Relaxed crystal structures

Ti5InAl4 (P4/mmm), relaxed in r2SCAN:
{"group": "P4/mmm", "cell": {"a": 2.854, "c": 20.425}, "sites": [["Ti", "1a", 0, 0, 0], ["Ti", "2g", 0, 0, 0.1966], ["Ti", "2g", 0, 0, 0.389], ["In", "1d", 0.5, 0.5, 0.5], ["Al", "2h", 0.5, 0.5, 0.0981], ["Al", "2h", 0.5, 0.5, 0.2936]]}
